Relaxed structures from a DFT study of Ga on As's site at the As core of the 90° Shockley partial in GaAs (F-43m)

They can include metastable forms and reference structures, such as a clean host or a free molecule. Learned potentials proposed many of the starting structures, and made any amorphous part.

The defect in the dipole's cell (As287Ga289), relaxed in r2SCAN:
576
Lattice="19.6274 -19.6999 0.0151 21.968 19.6999 -0.0305 0 0 16.0337" pbc="T T T"
As 20.427 -16.826 0.013
Ga 22.721 -16 0.01
As 15.683 -13.524 0.013
Ga 18.007 -12.706 0.012
As 10.984 -10.239 0.024
As 17.978 -10.245 0.005
Ga 29.521 -6.233 0.016
Ga 8.594 -6.111 0.019
As 36.22 -3.795 0.015
As 8.5 -3.657 0.018
Ga 3.798 -2.866 0.018
Ga 1.097 0.415 0.025
As 35.447 2.836 0.015
As 21.146 2.872 -0.012
Ga 16.642 3.747 -0.006
Ga 37.759 3.718 -0.004
As 30.602 6.129 0.038
As 16.709 6.182 0.004
As 23.581 6.167 -0.005
Ga 19.001 6.99 -0.003
Ga 25.908 6.987 0.001
Ga 32.942 6.974 0.005
As 12.136 9.385 -0.007
As 19.017 9.437 0.007
As 25.943 9.447 0.001
Ga 14.424 10.198 0.032
Ga 21.313 10.266 -0.003
Ga 28.269 10.271 0.014
As 21.27 12.722 -0.002
As 28.242 12.733 -0.002
Ga 16.677 13.46 0.004
Ga 23.573 13.547 -0.007
As 23.457 16.001 -0.016
Ga 18.841 16.799 -0.005
As 29.62 -3.765 0.075
As 3.438 -0.416 0.079
Ga 7.905 0.392 0.057
Ga 30.587 3.649 0.098
As 14.394 12.641 0.077
Ga 31.917 -3.027 0.3
Ga 13.892 0.611 0.262
As 32.443 -0.623 0.759
Ga 11.647 0.6 1.297
As 12.248 -3.567 1.847
As 34.736 -0.611 1.765
Ga 12.184 -6.046 1.941
As 28.799 -0.458 1.934
Ga 24.338 0.421 1.909
As 10.972 2.92 1.891
Ga 8.705 7 1.939
As 16.98 -16.813 2.02
Ga 19.286 -15.984 2.02
As 19.172 -13.532 2.012
As 26.046 -13.513 1.984
Ga 14.475 -12.737 2.019
Ga 21.479 -12.716 2.007
As 14.472 -10.255 2.009
As 21.445 -10.261 2.001
As 28.309 -10.269 1.982
Ga 30.62 -9.524 2.002
Ga 9.818 -9.378 2.033
Ga 16.81 -9.429 2.01
Ga 23.748 -9.437 1.998
As 30.612 -7.096 2.015
As 16.854 -6.961 2.011
As 23.781 -6.984 1.992
As 9.831 -6.889 2.018
Ga 19.194 -6.151 1.998
Ga 26.088 -6.183 1.985
As 5.013 -3.666 2.032
As 19.344 -3.691 1.989
As 26.189 -3.723 1.964
Ga 35.122 -3.031 2.047
Ga 21.694 -2.86 1.957
Ga 28.478 -2.913 2.023
Ga 14.695 -2.811 1.969
As 21.986 -0.41 1.964
Ga 17.507 0.41 2.021
Ga 39.267 0.434 1.983
As 4.235 2.868 1.999
As 17.719 2.868 1.998
As 24.642 2.872 1.973
Ga 34.155 3.584 2.019
Ga 6.491 3.746 1.958
Ga 20.021 3.699 1.996
Ga 27.008 3.688 1.993
Ga 13.215 3.807 1.966
As 34.103 6.084 2
As 13.273 6.224 2.002
As 20.126 6.155 2.001
As 27.086 6.156 2
Ga 15.574 6.979 2.01
Ga 22.432 6.991 2
Ga 29.434 6.962 2.046
As 15.578 9.415 2.031
As 22.466 9.45 2.005
As 29.462 9.446 2.019
Ga 17.865 10.238 2.015
Ga 24.778 10.281 2.003
As 17.822 12.687 2.021
As 24.751 12.74 2.002
Ga 20.106 13.523 2.007
Ga 27.071 13.575 2.006
As 19.993 15.977 2.002
Ga 22.273 16.817 1.991
As 21.95 19.273 1.992
Ga 32.893 -6.311 2.133
Ga 7.339 -2.793 2.066
As 15.218 -0.402 2.052
Ga 4.64 0.42 2.067
As 31.708 2.785 2.145
As 7.024 -0.341 2.201
As 32.884 -3.878 2.313
Ga 31.039 0.409 2.47
As 11.76 -0.365 3.628
Ga 11.198 -2.751 3.91
As 38.069 -0.429 3.926
Ga 27.647 0.419 3.888
Ga 35.69 0.419 3.901
Ga 9.859 3.79 3.919
As 9.847 6.222 3.936
As 20.436 -16.825 4.022
Ga 22.73 -15.998 4.022
As 15.677 -13.54 4.018
As 22.619 -13.548 4.011
Ga 18.001 -12.717 4.014
Ga 24.911 -12.728 4.002
As 10.984 -10.253 4.028
As 17.975 -10.259 4.01
As 24.868 -10.282 4
Ga 27.164 -9.487 3.989
Ga 13.309 -9.381 4.005
Ga 20.295 -9.443 4.004
As 27.161 -7.052 3.995
As 20.335 -6.985 3.999
As 13.331 -6.894 3.98
Ga 29.469 -6.342 4.012
Ga 22.649 -6.159 3.992
Ga 15.691 -6.108 4.013
Ga 8.673 -5.994 4.029
As 29.472 -3.923 3.982
As 22.769 -3.702 3.976
As 15.796 -3.643 4.016
As 8.7 -3.489 4.031
Ga 3.77 -2.877 4.027
Ga 25.077 -2.874 3.96
Ga 18.184 -2.85 3.993
As 3.435 -0.423 4.021
As 25.352 -0.42 3.954
Ga 1.118 0.42 4.002
Ga 14.061 0.387 4.041
Ga 20.882 0.418 4.006
As 28.147 2.844 4.017
As 14.291 2.859 3.951
As 21.158 2.87 3.993
As 35.413 2.862 4.007
As 7.574 2.991 3.986
Ga 16.583 3.68 3.998
Ga 23.488 3.704 3.983
Ga 37.752 3.703 3.986
As 16.681 6.136 4.013
As 23.595 6.168 3.995
Ga 12.137 7.004 4.001
Ga 18.979 6.96 4.007
Ga 25.92 7.006 3.997
Ga 32.941 6.954 4.013
As 12.129 9.431 4.011
As 19.005 9.414 4.015
As 25.964 9.473 4.001
Ga 14.436 10.185 4.047
Ga 21.301 10.252 4.011
Ga 28.297 10.315 4.013
As 21.259 12.708 4.013
As 28.303 12.796 4.003
Ga 16.681 13.478 4.037
Ga 23.561 13.536 4.006
As 23.436 15.989 4.003
Ga 18.847 16.819 4.006
As 36.237 -3.771 4.072
As 18.534 -0.407 4.062
Ga 30.567 3.625 4.137
As 30.596 6.111 4.076
As 14.418 12.614 4.098
Ga 31.668 -3.042 4.292
Ga 8.067 0.601 4.286
As 31.145 -0.633 4.782
Ga 10.308 0.589 5.321
As 28.838 -0.614 5.749
Ga 28.414 -3.025 5.937
As 34.762 -0.482 5.942
Ga 39.239 0.418 5.941
As 10.942 2.911 5.899
As 16.954 -16.825 6.025
Ga 19.268 -15.998 6.024
As 19.159 -13.543 6.021
As 26.043 -13.512 6.02
Ga 14.509 -12.698 6.021
Ga 21.469 -12.727 6.017
As 21.432 -10.271 6.012
As 28.307 -10.272 5.994
As 14.487 -10.231 6.006
Ga 23.735 -9.45 6.002
Ga 30.607 -9.493 6.028
Ga 9.819 -9.382 6.031
Ga 16.82 -9.423 6.011
As 30.595 -7.062 6.044
As 16.861 -6.964 6.003
As 23.757 -7 6
As 9.831 -6.894 6.029
Ga 19.195 -6.154 6.002
Ga 26.061 -6.209 5.997
Ga 12.182 -6.048 6.005
As 26.121 -3.76 5.97
As 4.992 -3.697 6.02
As 19.322 -3.699 5.991
As 12.239 -3.563 6.002
Ga 21.653 -2.864 5.983
Ga 7.302 -2.812 6.015
Ga 14.658 -2.784 6.048
As 21.994 -0.417 6.002
Ga 24.31 0.442 5.981
As 4.231 2.873 6.014
As 17.701 2.861 6.006
As 24.622 2.889 5.996
Ga 6.498 3.748 6.016
Ga 13.234 3.697 5.964
Ga 20.017 3.684 5.998
Ga 26.969 3.728 5.984
Ga 34.231 3.695 6.048
As 13.26 6.145 5.985
As 20.123 6.144 6.008
As 27.073 6.184 6.006
As 34.154 6.158 6.016
Ga 8.709 6.99 5.957
Ga 15.552 6.953 6.02
Ga 22.433 6.976 6.002
Ga 29.418 6.991 6.048
As 22.465 9.435 6.011
As 29.456 9.465 6.024
Ga 17.86 10.219 6.022
Ga 24.778 10.264 6.008
As 17.824 12.667 6.034
As 24.743 12.721 6.006
Ga 20.102 13.529 6.018
Ga 27.06 13.551 6.002
As 19.975 15.987 6.026
Ga 22.264 16.825 6.011
As 21.963 19.285 5.973
Ga 32.887 -6.299 6.109
Ga 35.06 -2.949 6.053
As 6.745 -0.404 6.093
Ga 4.464 0.41 6.057
Ga 17.335 0.415 6.062
As 15.568 9.398 6.051
As 32.852 -3.864 6.227
As 14.942 -0.335 6.191
As 31.904 2.832 6.157
Ga 32.537 0.446 6.474
As 10.197 -0.393 7.633
Ga 10.819 -2.776 7.91
As 25.512 -0.419 7.918
Ga 35.91 0.382 7.903
Ga 27.89 0.467 7.865
Ga 9.873 3.755 7.919
As 20.427 -16.828 8.03
Ga 22.72 -16.002 8.027
As 15.677 -13.531 8.029
As 22.621 -13.545 8.021
Ga 18.001 -12.711 8.027
Ga 24.905 -12.689 8.011
As 17.971 -10.251 8.021
As 10.984 -10.24 8.04
As 24.877 -10.246 8.007
Ga 13.319 -9.409 8.014
Ga 20.291 -9.438 8.016
Ga 27.181 -9.449 7.997
As 20.328 -6.979 8.013
As 27.198 -7.001 8.002
As 13.362 -6.938 7.988
Ga 22.645 -6.158 8.006
Ga 29.496 -6.201 8.043
Ga 8.596 -6.112 8.035
Ga 15.714 -6.138 8.013
As 8.504 -3.658 8.034
As 15.847 -3.684 8.007
As 22.759 -3.697 7.989
As 29.527 -3.737 7.962
Ga 3.8 -2.866 8.037
Ga 18.209 -2.869 8.01
Ga 25.073 -2.866 7.968
As 18.544 -0.425 8.009
As 38.206 -0.438 7.978
Ga 1.096 0.414 8.044
Ga 20.864 0.419 7.99
As 35.438 2.824 8.032
As 7.628 2.869 7.995
As 21.147 2.869 8.006
As 28.181 2.899 7.96
As 14.363 2.99 8.002
Ga 16.644 3.744 8.011
Ga 23.476 3.709 8.003
Ga 37.75 3.711 8.012
As 30.601 6.128 8.047
As 9.841 6.186 7.952
As 16.71 6.18 8.022
As 23.582 6.165 8.013
Ga 12.14 6.956 7.984
Ga 19.002 6.987 8.015
Ga 25.909 6.987 8.017
Ga 32.941 6.973 8.019
As 12.132 9.383 7.992
As 19.018 9.435 8.027
As 25.944 9.446 8.018
Ga 21.314 10.263 8.016
Ga 28.27 10.27 8.03
As 21.271 12.719 8.019
As 28.244 12.732 8.015
Ga 16.661 13.464 8.03
Ga 23.573 13.545 8.013
As 23.461 15.999 8.008
Ga 18.797 16.796 8.036
As 36.156 -3.795 8.072
As 3.437 -0.417 8.096
Ga 7.906 0.39 8.072
Ga 30.583 3.647 8.097
Ga 14.416 10.203 8.055
As 14.376 12.648 8.114
Ga 31.826 -3.031 8.285
Ga 13.893 0.608 8.28
As 32.411 -0.629 8.752
Ga 11.647 0.6 9.313
As 34.689 -0.621 9.782
As 26.18 -3.711 9.949
As 12.248 -3.566 9.865
As 28.778 -0.42 9.918
Ga 24.339 0.425 9.933
As 10.972 2.92 9.906
As 16.976 -16.816 10.035
Ga 19.283 -15.987 10.035
As 19.168 -13.535 10.028
As 26.04 -13.524 9.999
Ga 14.475 -12.735 10.035
Ga 21.476 -12.719 10.023
As 14.471 -10.254 10.026
As 21.44 -10.264 10.017
As 28.299 -10.292 9.99
Ga 30.608 -9.549 10.002
Ga 9.819 -9.378 10.049
Ga 16.808 -9.43 10.029
Ga 23.743 -9.44 10.014
As 30.575 -7.134 10.025
As 16.851 -6.962 10.031
As 23.778 -6.986 10.006
As 9.831 -6.889 10.034
Ga 19.19 -6.152 10.022
Ga 26.084 -6.174 10.006
Ga 12.184 -6.046 9.958
As 5.018 -3.668 10.048
As 19.331 -3.692 10.027
Ga 21.675 -2.862 10.009
Ga 28.491 -2.873 9.96
Ga 14.696 -2.811 9.99
As 21.986 -0.411 9.99
Ga 17.509 0.408 10.041
Ga 39.257 0.431 9.998
As 4.232 2.863 10.016
As 17.72 2.866 10.016
As 24.644 2.874 9.996
Ga 34.153 3.59 10.03
Ga 6.488 3.739 9.973
Ga 20.022 3.697 10.014
Ga 27.011 3.685 10.005
Ga 13.214 3.808 9.98
As 34.103 6.089 10.015
As 13.27 6.226 10.014
As 20.128 6.152 10.019
As 27.088 6.153 10.016
Ga 8.7 6.983 9.951
Ga 15.571 6.978 10.026
Ga 22.434 6.988 10.018
As 15.574 9.415 10.049
As 22.468 9.446 10.022
As 29.463 9.444 10.035
Ga 17.861 10.237 10.031
Ga 24.782 10.277 10.021
As 17.816 12.685 10.038
As 24.755 12.736 10.019
Ga 20.101 13.52 10.025
Ga 27.074 13.573 10.022
As 19.983 15.974 10.018
Ga 22.266 16.816 10.007
As 21.943 19.272 10.007
Ga 34.973 -3.051 10.099
Ga 7.343 -2.793 10.081
As 15.218 -0.402 10.071
Ga 4.641 0.417 10.083
Ga 29.436 6.958 10.061
Ga 32.833 -6.305 10.16
As 7.026 -0.342 10.217
As 31.707 2.804 10.151
As 32.65 -3.872 10.401
Ga 31.011 0.441 10.44
As 11.759 -0.364 11.646
Ga 29.378 -4.022 11.804
Ga 11.197 -2.751 11.927
As 38.055 -0.426 11.941
Ga 27.646 0.422 11.891
Ga 35.674 0.426 11.91
Ga 9.858 3.788 11.936
As 20.431 -16.83 12.038
Ga 22.724 -16.007 12.038
As 22.609 -13.559 12.028
As 15.678 -13.537 12.034
Ga 18.003 -12.716 12.031
Ga 24.9 -12.749 12.018
As 17.978 -10.257 12.027
As 24.849 -10.309 12.013
As 10.985 -10.25 12.046
Ga 27.145 -9.534 11.998
Ga 13.31 -9.379 12.022
Ga 20.299 -9.441 12.022
As 27.147 -7.12 11.993
As 20.344 -6.982 12.019
As 13.331 -6.892 11.998
Ga 29.438 -6.355 12.037
Ga 22.66 -6.156 12.011
Ga 15.691 -6.106 12.033
Ga 8.674 -5.995 12.046
As 22.813 -3.701 12.008
As 15.793 -3.642 12.04
As 8.7 -3.49 12.049
Ga 3.774 -2.878 12.04
Ga 25.146 -2.889 11.977
Ga 18.18 -2.849 12.025
As 3.434 -0.425 12.036
As 25.361 -0.427 11.974
Ga 1.117 0.416 12.016
Ga 20.884 0.42 12.027
As 28.151 2.846 12.037
As 14.288 2.863 11.968
As 21.16 2.872 12.013
As 35.41 2.87 12.021
As 7.573 2.988 12.003
Ga 16.581 3.68 12.014
Ga 23.491 3.706 12.004
Ga 37.752 3.705 12.001
As 16.679 6.135 12.028
As 9.845 6.218 11.952
As 23.597 6.168 12.015
Ga 12.135 7.002 12.016
Ga 18.978 6.959 12.022
Ga 25.924 6.999 12.017
Ga 32.943 6.959 12.029
As 12.121 9.427 12.022
As 19.005 9.412 12.029
As 25.967 9.467 12.021
Ga 21.302 10.25 12.026
Ga 28.299 10.311 12.03
As 21.262 12.705 12.026
As 28.304 12.793 12.02
Ga 23.563 13.534 12.019
As 23.442 15.987 12.011
Ga 18.816 16.82 12.004
As 36.193 -3.775 12.072
As 18.535 -0.406 12.084
Ga 14.059 0.39 12.058
As 30.598 6.114 12.094
Ga 14.425 10.188 12.059
As 14.401 12.619 12.105
Ga 16.667 13.472 12.052
Ga 30.572 3.629 12.156
Ga 8.067 0.6 12.303
Ga 31.495 -2.923 12.517
As 31.142 -0.497 12.816
Ga 10.308 0.59 13.34
As 28.873 -0.562 13.77
As 26.345 -3.777 13.921
As 10.941 2.912 13.918
As 16.955 -16.821 14.039
Ga 19.27 -15.996 14.04
As 19.162 -13.54 14.039
As 26.042 -13.517 14.037
Ga 14.516 -12.688 14.038
Ga 21.472 -12.724 14.034
As 21.44 -10.267 14.029
As 28.307 -10.281 14.01
As 14.493 -10.223 14.023
Ga 9.819 -9.383 14.049
Ga 16.826 -9.418 14.029
Ga 23.746 -9.447 14.016
As 16.868 -6.959 14.021
As 23.784 -6.992 14.013
As 9.83 -6.894 14.047
Ga 26.103 -6.223 13.992
Ga 19.204 -6.15 14.02
Ga 12.18 -6.048 14.023
As 4.992 -3.698 14.036
As 19.345 -3.695 14.013
As 12.235 -3.562 14.02
Ga 28.719 -3.002 14.015
Ga 21.687 -2.866 14.004
Ga 7.302 -2.812 14.032
As 34.768 -0.467 13.965
As 22.003 -0.417 14.021
Ga 24.319 0.44 13.995
Ga 39.241 0.422 13.952
As 4.23 2.87 14.03
As 17.699 2.864 14.023
As 24.626 2.887 14.016
Ga 6.497 3.744 14.033
Ga 13.232 3.702 13.982
Ga 20.015 3.687 14.014
Ga 26.977 3.715 14.012
As 13.256 6.15 14.005
As 20.122 6.147 14.024
As 27.077 6.174 14.03
As 34.161 6.175 14.033
Ga 8.708 6.983 13.975
Ga 15.55 6.953 14.033
Ga 22.432 6.978 14.019
As 22.464 9.436 14.027
As 29.456 9.463 14.043
Ga 17.859 10.216 14.034
Ga 24.778 10.263 14.024
As 17.827 12.663 14.039
As 24.744 12.721 14.022
Ga 20.103 13.528 14.027
Ga 27.061 13.551 14.018
As 19.981 15.987 14.012
Ga 22.268 16.825 14.011
As 21.964 19.285 13.986
Ga 30.612 -9.514 14.054
As 30.593 -7.096 14.051
Ga 32.872 -6.304 14.12
Ga 35.07 -2.93 14.066
Ga 14.651 -2.782 14.066
As 6.745 -0.404 14.111
Ga 4.463 0.409 14.073
Ga 17.332 0.418 14.079
Ga 34.246 3.717 14.066
Ga 29.42 6.988 14.069
As 15.566 9.396 14.059
As 14.939 -0.333 14.208
As 31.92 2.867 14.189
As 32.863 -3.859 14.258
Ga 32.565 0.494 14.533
As 10.196 -0.392 15.651
Ga 25.203 -2.88 15.939
Ga 10.815 -2.776 15.928
As 25.531 -0.422 15.929
Ga 27.903 0.449 15.905
Ga 35.934 0.399 15.916
Ga 9.873 3.758 15.939
As 22.624 -13.543 16.038
Ga 24.907 -12.687 16.028
As 24.883 -10.243 16.025
Ga 27.189 -9.451 16.013
Ga 13.32 -9.407 16.032
Ga 20.3 -9.432 16.032
As 20.345 -6.972 16.027
As 27.213 -7.002 16.021
As 13.363 -6.937 16.005
Ga 22.668 -6.154 16.015
Ga 15.714 -6.137 16.028
As 15.847 -3.682 16.02
As 22.849 -3.695 15.982
Ga 18.21 -2.868 16.019
As 18.544 -0.423 16.024
As 38.224 -0.435 15.993
Ga 20.863 0.423 16.002
As 7.628 2.871 16.014
As 28.189 2.885 15.998
As 14.361 2.993 16.019
Ga 23.475 3.711 16.018
As 9.841 6.19 15.974
Ga 12.141 6.958 16.011
